Relaxed structures from a DFT study of a vacancy of O at the 180° domain wall on (110) in polar orthorhombic (Pca21) Hf0.5Zr0.5O2

They can include metastable forms and reference structures, such as a clean host or a free molecule. Learned potentials proposed many of the starting structures, and made any amorphous part.

The defect with the wall at one place (Hf36O143Zr36, charge +2), relaxed in r2SCAN+rVV10:
215
Lattice="10.1258 0 0 5.0629 7.2776 0 0.0004 -2.2373 32.5797" pbc="T T T"
O 2.264 2.004 0.035
O 7.326 2.004 0.035
Zr 7.714 3.931 0.721
Zr 12.777 3.931 0.721
Zr 2.461 0.144 0.833
Zr 7.524 0.144 0.834
O 4.628 2.895 1.025
O 9.691 2.895 1.024
O 6.353 5.617 1.019
O 11.416 5.617 1.02
O 8.894 5.659 1.109
O 13.957 5.659 1.109
O 3.791 0.58 2.454
O 8.853 0.58 2.454
O 7.033 3.27 2.523
O 12.096 3.27 2.523
O 1.249 0.611 2.628
O 6.312 0.611 2.628
Hf 5.074 6.095 2.742
Hf 10.137 6.095 2.743
Hf 5.101 2.317 2.899
Hf 10.164 2.317 2.899
O 4.468 4.257 3.404
O 9.531 4.257 3.404
O 6.957 5.76 3.759
O 12.02 5.76 3.759
Zr 2.556 0.466 4.316
Zr 7.619 0.466 4.316
Zr 7.632 3.979 4.44
Zr 12.695 3.979 4.44
O 3.835 2.13 4.628
O 8.898 2.13 4.629
O 6.352 2.257 4.721
O 11.415 2.257 4.721
O 9.469 6.663 4.658
O 14.531 6.663 4.657
O 1.865 -0.134 6.144
O 6.928 -0.134 6.144
O 3.824 4.323 6.133
O 8.886 4.324 6.133
O 6.34 4.441 6.235
O 11.402 4.442 6.236
Hf 5.08 2.61 6.365
Hf 10.143 2.611 6.365
Hf 5.082 6.12 6.495
Hf 10.145 6.12 6.496
O 4.41 0.792 7.008
O 9.473 0.791 7.008
O 6.916 2.299 7.435
O 11.981 2.299 7.433
Zr 7.609 4.264 7.946
Zr 12.671 4.264 7.947
Zr 2.55 0.506 8.058
Zr 7.612 0.508 8.059
O 8.89 5.938 8.234
O 13.953 5.938 8.232
O 4.39 3.175 8.315
O 9.453 3.178 8.31
O 6.343 6.06 8.35
O 11.405 6.066 8.353
O 3.808 0.839 9.766
O 8.865 0.841 9.764
O 6.913 3.672 9.795
O 11.978 3.678 9.792
O 1.257 0.965 9.864
O 6.322 0.97 9.879
Hf 5.066 6.412 9.979
Hf 10.134 6.414 9.987
Hf 10.135 2.648 10.125
Hf 5.07 2.652 10.13
O 4.395 4.602 10.646
O 9.455 4.604 10.643
O 6.888 6.106 11.082
O 11.96 6.107 11.081
Zr 2.535 0.797 11.557
Zr 7.598 0.794 11.563
Zr 7.607 4.313 11.686
Zr 12.665 4.309 11.697
O 9.428 -0.296 11.938
O 3.824 2.46 11.879
O 8.884 2.463 11.866
O 4.371 -0.3 11.956
O 6.342 2.586 12.023
O 11.397 2.584 11.989
O 1.851 0.22 13.416
O 6.898 0.207 13.441
O 8.853 4.625 13.41
O 13.936 4.626 13.409
O 6.325 4.76 13.506
O 11.378 4.768 13.489
Hf 5.069 2.949 13.632
Hf 10.129 2.942 13.619
Hf 5.066 -0.853 13.747
Hf 10.137 -0.83 13.724
O 4.429 1.142 14.325
O 9.458 1.135 14.284
O 11.97 2.642 14.698
O 6.858 2.644 14.834
Zr 7.567 4.596 15.207
Zr 12.662 4.584 15.221
Zr 2.558 0.83 15.283
Zr 7.594 0.772 15.293
O 8.882 -1.001 15.45
O 3.792 -1.015 15.454
O 1.271 -0.902 15.58
O 9.411 3.524 15.618
O 6.311 -0.989 15.664
O 4.408 3.581 15.67
O 6.374 1.12 17.015
O 11.427 1.224 16.971
O 3.848 1.188 17.136
O 8.912 1.187 17.083
O 12.09 3.986 17.084
Hf 4.945 -0.623 17.249
Hf 10.152 -0.442 17.159
O 6.71 4.279 17.16
Hf 5.241 2.77 17.313
Hf 10.236 2.925 17.36
O 9.812 4.796 18.035
O 8.446 -1.089 18.179
O 2.979 -0.853 18.187
Zr 7.649 0.985 18.842
Zr 2.522 1.058 18.843
O 3.936 3.055 18.933
Zr 7.788 4.543 18.983
Zr 12.642 4.579 19.027
O 5.87 -0.239 19.094
O 10.785 -0.088 19.085
O 8.926 2.735 19.076
O 6.411 2.685 19.164
O 11.447 2.744 19.232
O 6.388 4.913 20.5
O 8.333 0.376 20.607
O 3.362 0.487 20.562
O 11.432 4.897 20.637
O 13.995 4.986 20.741
Hf 5.143 3.168 20.847
O 8.943 4.995 20.759
Hf 10.187 3.143 20.908
Hf 5.152 -0.596 21.027
Hf 10.191 -0.623 20.998
O 5.824 1.333 21.437
O 10.871 1.312 21.447
O 3.283 2.833 21.82
O 8.33 2.825 21.849
Zr 7.66 4.807 22.474
Zr 12.74 4.805 22.48
Zr 7.671 1.044 22.593
Zr 2.608 1.061 22.582
O 1.349 -0.789 22.677
O 6.405 -0.786 22.718
O 5.814 3.73 22.729
O 8.957 -0.661 22.812
O 3.884 -0.637 22.798
O 10.899 3.688 22.775
O 6.393 1.397 24.218
O 11.463 1.381 24.222
O 8.391 4.227 24.233
O 13.451 4.214 24.245
O 3.877 1.523 24.327
O 8.942 1.518 24.335
Hf 5.139 -0.326 24.51
Hf 10.207 -0.327 24.505
Hf 5.157 3.184 24.63
Hf 10.219 3.178 24.647
O 5.849 5.136 25.057
O 10.9 5.136 25.077
O 3.299 -0.633 25.509
O 8.363 -0.635 25.51
Zr 2.621 1.325 26.09
Zr 7.681 1.326 26.093
Zr 7.686 4.846 26.213
Zr 12.748 4.846 26.215
O 6.416 3.014 26.326
O 11.48 3.01 26.336
O 5.824 0.258 26.409
O 10.888 0.253 26.411
O 3.903 3.127 26.431
O 8.959 3.129 26.436
O 6.403 5.191 27.845
O 11.466 5.193 27.849
O 3.316 0.738 27.9
O 8.378 0.738 27.9
O 8.951 5.326 27.935
O 14.015 5.326 27.935
Hf 5.137 3.478 28.134
Hf 10.2 3.479 28.139
Hf 5.157 -0.292 28.267
Hf 10.22 -0.292 28.266
O 5.808 1.677 28.754
O 10.867 1.677 28.758
O 8.312 3.18 29.109
O 13.375 3.18 29.106
Zr 7.68 5.132 29.683
Zr 12.745 5.133 29.683
Zr 2.647 1.362 29.837
Zr 7.71 1.361 29.838
O 1.395 -0.435 29.933
O 6.457 -0.434 29.933
O 5.721 4.14 30.034
O 10.785 4.14 30.036
O 3.945 -0.407 30.122
O 9.008 -0.407 30.123
O 3.909 1.798 31.455
O 8.972 1.798 31.456
O 8.158 4.501 31.53
O 13.221 4.5 31.53
O 6.42 1.847 31.55
O 11.483 1.847 31.551
Hf 5.271 0.042 31.739
Hf 10.334 0.042 31.739
Hf 5.069 3.521 31.866
Hf 10.132 3.52 31.867
O 0.374 -1.832 32.48
O 5.436 -1.832 32.481

The defect with the wall at one place (Hf36O143Zr36, charge +2), relaxed in r2SCAN+rVV10:
215
Lattice="10.1258 0 0 5.0629 7.2776 0 0.0004 -2.2373 32.5797" pbc="T T T"
O 2.263 2.005 0.033
O 7.325 2.005 0.034
Zr 7.714 3.931 0.722
Zr 12.777 3.931 0.722
Zr 2.465 0.145 0.835
Zr 7.528 0.145 0.835
O 4.629 2.895 1.026
O 9.692 2.894 1.026
O 6.356 5.618 1.018
O 11.419 5.619 1.018
O 8.896 5.657 1.11
O 13.96 5.657 1.109
O 3.8 0.575 2.455
O 8.863 0.575 2.455
O 7.04 3.266 2.524
O 12.103 3.267 2.524
O 1.258 0.604 2.629
O 6.321 0.604 2.629
Hf 5.083 6.089 2.744
Hf 10.146 6.089 2.744
Hf 5.111 2.311 2.899
Hf 10.174 2.311 2.898
O 4.478 4.251 3.403
O 9.541 4.25 3.403
O 6.968 5.752 3.76
O 12.03 5.752 3.76
Zr 2.57 0.457 4.317
Zr 7.633 0.456 4.318
Zr 7.648 3.971 4.443
Zr 12.711 3.971 4.443
O 3.851 2.12 4.629
O 8.914 2.12 4.63
O 6.368 2.247 4.72
O 11.432 2.247 4.72
O 9.482 6.653 4.66
O 14.545 6.652 4.66
O 1.885 -0.146 6.146
O 6.95 -0.147 6.147
O 3.847 4.309 6.135
O 8.909 4.309 6.134
O 6.363 4.426 6.237
O 11.426 4.427 6.238
Hf 5.103 2.595 6.368
Hf 10.166 2.595 6.367
Hf 5.105 6.105 6.496
Hf 10.169 6.106 6.496
O 4.433 0.776 7.007
O 9.497 0.775 7.009
O 6.941 2.281 7.436
O 12.006 2.282 7.436
Zr 7.635 4.246 7.947
Zr 12.698 4.248 7.949
Zr 2.578 0.489 8.061
Zr 7.643 0.491 8.064
O 8.92 5.92 8.235
O 13.983 5.919 8.236
O 4.421 3.161 8.318
O 9.481 3.158 8.313
O 6.372 6.04 8.35
O 11.436 6.046 8.352
O 3.846 0.822 9.762
O 8.906 0.815 9.768
O 6.949 3.647 9.796
O 12.014 3.659 9.796
O 1.296 0.941 9.868
O 6.36 0.945 9.882
Hf 5.105 6.388 9.987
Hf 10.167 6.391 9.987
Hf 5.108 2.628 10.129
Hf 10.173 2.625 10.125
O 9.49 4.576 10.643
O 4.432 4.578 10.655
O 6.934 6.076 11.074
O 11.995 6.077 11.084
Zr 2.576 0.772 11.559
Zr 7.641 0.764 11.57
Zr 7.647 4.291 11.688
Zr 12.707 4.287 11.701
O 4.416 -0.324 11.944
O 3.861 2.446 11.883
O 8.925 2.432 11.873
O 9.485 -0.329 11.952
O 6.378 2.566 12.022
O 11.437 2.564 11.991
O 1.888 0.187 13.397
O 6.978 0.174 13.432
O 8.895 4.597 13.404
O 13.969 4.626 13.443
O 6.364 4.731 13.538
O 11.416 4.725 13.509
Hf 5.106 2.93 13.628
Hf 10.162 2.906 13.614
Hf 5.126 -0.873 13.737
Hf 10.182 -0.857 13.755
O 4.462 1.105 14.27
O 9.501 1.074 14.296
O 11.983 2.605 14.716
O 6.88 2.596 14.82
Zr 12.678 4.549 15.243
Zr 7.633 4.571 15.222
Zr 2.636 0.824 15.274
Zr 7.661 0.776 15.32
O 8.955 6.207 15.466
O 1.377 -0.88 15.572
O 6.397 -0.937 15.604
O 9.431 3.464 15.591
O 14.038 6.195 15.629
O 4.348 3.473 15.68
O 3.873 1.042 17.004
O 8.944 1.169 17.03
O 6.422 1.157 17.122
O 11.458 1.29 17.099
O 11.954 4.004 17.101
O 6.685 4.126 17.102
Hf 10.307 -0.391 17.185
Hf 5.112 -0.658 17.252
Hf 5.187 2.713 17.334
Hf 10.142 2.949 17.402
O 9.435 4.873 17.935
O 6.952 -0.961 18.314
O 1.943 -0.847 18.307
Zr 2.627 1.046 18.871
Zr 7.648 0.973 18.875
O 3.831 3.009 18.882
Zr 7.559 4.529 19.008
O 9.514 -0.257 19.082
O 8.828 2.741 19.073
Zr 12.489 4.528 19.111
O 4.53 0.095 19.192
O 6.293 2.715 19.265
O 11.34 2.752 19.312
O 6.27 4.946 20.568
O 2.06 0.407 20.678
O 7.119 0.358 20.694
O 11.291 4.949 20.662
O 8.817 5.024 20.725
O 13.877 5.011 20.71
Hf 4.942 3.216 20.894
Hf 9.95 3.199 20.929
Hf 5.114 -0.579 21.05
Hf 10.186 -0.629 21.037
O 9.77 1.286 21.512
O 4.778 1.346 21.619
O 13.02 2.924 21.701
O 7.937 2.923 21.78
Zr 7.539 4.846 22.505
Zr 12.606 4.831 22.511
Zr 7.731 1.044 22.598
Zr 2.679 1.074 22.594
O 5.573 3.814 22.74
O 8.906 -0.754 22.756
O 1.292 -0.693 22.811
O 3.835 -0.723 22.756
O 6.356 -0.709 22.839
O 10.658 3.741 22.765
O 6.407 1.485 24.187
O 11.475 1.473 24.186
O 8.263 4.184 24.248
O 13.312 4.158 24.248
O 8.954 1.507 24.345
O 3.889 1.513 24.359
Hf 5.125 -0.289 24.517
Hf 10.193 -0.291 24.51
Hf 5.118 3.205 24.654
Hf 10.179 3.2 24.671
O 5.763 5.148 25.1
O 10.821 5.146 25.109
O 3.244 -0.623 25.484
O 8.309 -0.628 25.476
Zr 2.596 1.349 26.091
Zr 7.657 1.348 26.088
Zr 7.651 4.863 26.213
Zr 12.712 4.863 26.215
O 5.803 0.282 26.396
O 10.861 0.284 26.394
O 6.386 3.026 26.357
O 11.45 3.024 26.366
O 3.872 3.144 26.436
O 8.93 3.136 26.441
O 3.294 0.746 27.893
O 8.355 0.744 27.891
O 6.38 5.216 27.851
O 11.444 5.216 27.854
O 8.931 5.337 27.931
O 13.993 5.338 27.931
Hf 5.119 3.491 28.136
Hf 10.182 3.491 28.141
Hf 5.14 -0.28 28.268
Hf 10.202 -0.28 28.266
O 5.784 1.684 28.759
O 10.845 1.683 28.761
O 8.293 3.189 29.108
O 13.356 3.189 29.106
Zr 7.667 5.141 29.684
Zr 12.732 5.141 29.684
Zr 2.635 1.37 29.838
Zr 7.698 1.37 29.837
O 1.383 -0.425 29.933
O 6.446 -0.425 29.934
O 5.711 4.146 30.034
O 10.775 4.145 30.036
O 3.935 -0.4 30.117
O 8.998 -0.4 30.116
O 3.903 1.801 31.453
O 8.966 1.801 31.453
O 8.154 4.505 31.529
O 13.217 4.505 31.529
O 6.415 1.849 31.551
O 11.478 1.85 31.552
Hf 5.265 0.044 31.739
Hf 10.328 0.044 31.738
Hf 5.066 3.523 31.868
Hf 10.128 3.523 31.869
O 0.371 -1.829 32.48
O 5.433 -1.829 32.481

The defect with the wall at one place (Hf36O143Zr36, charge +2), relaxed in r2SCAN+rVV10:
215
Lattice="10.1258 0 0 5.0629 7.2776 0 0.0004 -2.2373 32.5797" pbc="T T T"
O 2.273 2.004 0.034
O 7.336 2.004 0.034
Zr 7.724 3.929 0.724
Zr 12.787 3.929 0.723
Zr 2.475 0.144 0.836
Zr 7.538 0.144 0.835
O 4.639 2.892 1.027
O 9.702 2.892 1.027
O 6.367 5.617 1.018
O 11.43 5.617 1.018
O 8.908 5.656 1.11
O 13.971 5.656 1.109
O 3.811 0.572 2.457
O 8.874 0.572 2.456
O 7.051 3.263 2.526
O 12.113 3.263 2.526
O 1.269 0.6 2.63
O 6.332 0.6 2.63
Hf 5.094 6.085 2.745
Hf 10.157 6.085 2.745
Hf 5.121 2.307 2.901
Hf 10.184 2.307 2.9
O 4.488 4.246 3.405
O 9.551 4.246 3.406
O 6.978 5.747 3.762
O 12.042 5.747 3.76
Zr 2.58 0.451 4.32
Zr 7.643 0.451 4.319
Zr 7.659 3.965 4.446
Zr 12.721 3.965 4.445
O 3.863 2.115 4.634
O 8.925 2.115 4.633
O 6.378 2.241 4.721
O 11.441 2.24 4.721
O 9.493 6.647 4.661
O 14.556 6.646 4.661
O 1.899 -0.154 6.149
O 6.961 -0.153 6.146
O 3.857 4.3 6.142
O 8.921 4.301 6.143
O 6.376 4.418 6.237
O 11.438 4.418 6.233
Hf 5.118 2.586 6.374
Hf 10.179 2.587 6.372
Hf 5.118 6.096 6.497
Hf 10.179 6.096 6.498
O 4.452 0.769 7.017
O 9.515 0.767 7.014
O 6.968 2.277 7.428
O 12.028 2.277 7.431
Zr 12.711 4.235 7.947
Zr 7.648 4.234 7.952
Zr 2.589 0.477 8.068
Zr 7.653 0.476 8.064
O 8.931 5.912 8.243
O 13.996 5.909 8.241
O 4.442 3.161 8.33
O 9.502 3.157 8.329
O 6.383 6.021 8.344
O 11.446 6.019 8.337
O 3.85 0.816 9.771
O 8.921 0.806 9.766
O 1.308 0.929 9.844
O 6.367 0.939 9.834
O 6.967 3.627 9.814
O 12.032 3.619 9.811
Hf 5.132 6.378 9.983
Hf 10.195 6.379 9.981
Hf 5.118 2.607 10.142
Hf 10.184 2.599 10.137
O 4.478 4.58 10.701
O 9.544 4.579 10.693
O 7.018 6.066 11.016
O 12.093 6.069 10.986
Zr 7.646 0.747 11.548
Zr 2.594 0.733 11.562
Zr 7.64 4.258 11.697
Zr 12.693 4.261 11.679
O 4.569 -0.221 11.93
O 8.912 2.447 11.859
O 3.846 2.452 11.883
O 9.635 -0.224 11.954
O 6.368 2.486 12.037
O 11.438 2.46 12.04
O 11.394 4.67 13.341
O 2.216 -0.045 13.425
O 7.227 -0.006 13.372
O 6.325 4.674 13.383
O 8.898 4.728 13.482
O 13.956 4.734 13.5
Hf 5.031 2.938 13.611
Hf 10.104 2.921 13.612
Hf 0.109 -0.855 13.722
Hf 5.145 -0.869 13.722
O 5.309 1.119 14.428
O 10.426 1.101 14.452
O 3.08 2.604 14.65
O 8.134 2.604 14.558
Zr 12.645 4.627 15.147
Zr 7.388 0.866 15.242
Zr 7.59 4.603 15.175
Zr 2.375 0.821 15.298
O 3.757 -0.856 15.435
O 8.791 -0.782 15.371
O 10.774 3.53 15.533
O 5.743 3.502 15.593
O 11.342 6.192 15.592
O 6.252 6.164 15.773
O 6.226 1.095 16.972
O 11.284 1.226 16.997
O 8.278 4.063 17.014
O 13.543 4.178 16.99
Hf 9.912 -0.346 17.115
O 3.673 1.198 17.101
O 8.745 1.338 17.086
Hf 5 -0.622 17.192
Hf 4.92 2.76 17.263
Hf 10.084 2.992 17.349
O 10.78 4.885 17.904
O 3.21 -0.915 18.282
O 8.208 -0.828 18.255
O 6.265 3.027 18.815
Zr 2.457 1.018 18.863
Zr 7.48 1.093 18.871
Zr 12.65 4.594 18.94
O 0.692 -0.316 19.003
Zr 7.739 4.6 19.046
O 5.696 0.013 19.119
O 3.776 2.839 19.148
O 11.372 2.757 19.052
O 8.852 2.86 19.224
O 3.279 0.466 20.614
O 8.368 0.483 20.581
O 6.36 4.893 20.584
O 11.408 4.932 20.598
O 8.918 5.036 20.74
O 13.95 5.035 20.664
Hf 5.066 3.213 20.831
Hf 10.182 3.189 20.878
Hf 5.11 -0.555 20.998
Hf 10.162 -0.588 20.976
O 10.917 1.343 21.308
O 5.91 1.427 21.28
O 3.285 2.879 21.877
O 8.368 2.882 21.908
Zr 7.621 4.834 22.492
Zr 12.702 4.846 22.461
Zr 2.584 1.083 22.584
Zr 7.667 1.092 22.573
O 1.31 -0.742 22.672
O 6.377 -0.718 22.672
O 5.786 3.745 22.745
O 3.868 -0.606 22.804
O 8.932 -0.627 22.781
O 10.897 3.715 22.763
O 6.368 1.425 24.195
O 11.427 1.407 24.206
O 8.375 4.262 24.245
O 13.433 4.268 24.234
O 3.851 1.549 24.333
O 8.919 1.542 24.332
Hf 5.123 -0.295 24.506
Hf 10.181 -0.305 24.503
Hf 5.129 3.211 24.626
Hf 10.197 3.206 24.636
O 5.839 5.165 25.053
O 10.893 5.167 25.053
O 3.288 -0.607 25.513
O 8.345 -0.607 25.505
Zr 2.601 1.346 26.093
Zr 7.663 1.351 26.09
Zr 7.672 4.87 26.215
Zr 12.732 4.87 26.206
O 6.397 3.038 26.32
O 11.46 3.035 26.32
O 5.815 0.28 26.403
O 10.876 0.271 26.403
O 3.881 3.154 26.43
O 8.945 3.151 26.434
O 6.391 5.208 27.847
O 11.454 5.209 27.844
O 3.313 0.759 27.896
O 8.374 0.758 27.893
O 8.941 5.343 27.936
O 14.004 5.344 27.931
Hf 5.127 3.493 28.131
Hf 10.191 3.493 28.135
Hf 5.151 -0.276 28.265
Hf 10.213 -0.277 28.264
O 5.806 1.692 28.749
O 10.869 1.691 28.747
O 8.312 3.193 29.11
O 13.373 3.192 29.108
Zr 7.676 5.143 29.686
Zr 12.74 5.142 29.683
Zr 2.647 1.373 29.838
Zr 7.709 1.373 29.837
O 1.393 -0.421 29.929
O 6.456 -0.422 29.929
O 5.722 4.147 30.032
O 10.787 4.147 30.033
O 3.944 -0.396 30.119
O 9.007 -0.396 30.118
O 3.914 1.802 31.455
O 8.977 1.802 31.455
O 8.165 4.506 31.529
O 13.228 4.506 31.528
O 6.425 1.849 31.551
O 11.488 1.849 31.551
Hf 5.275 0.044 31.739
Hf 10.338 0.044 31.739
Hf 5.077 3.524 31.866
Hf 10.139 3.523 31.867
O 0.382 -1.829 32.48
O 5.445 -1.83 32.48
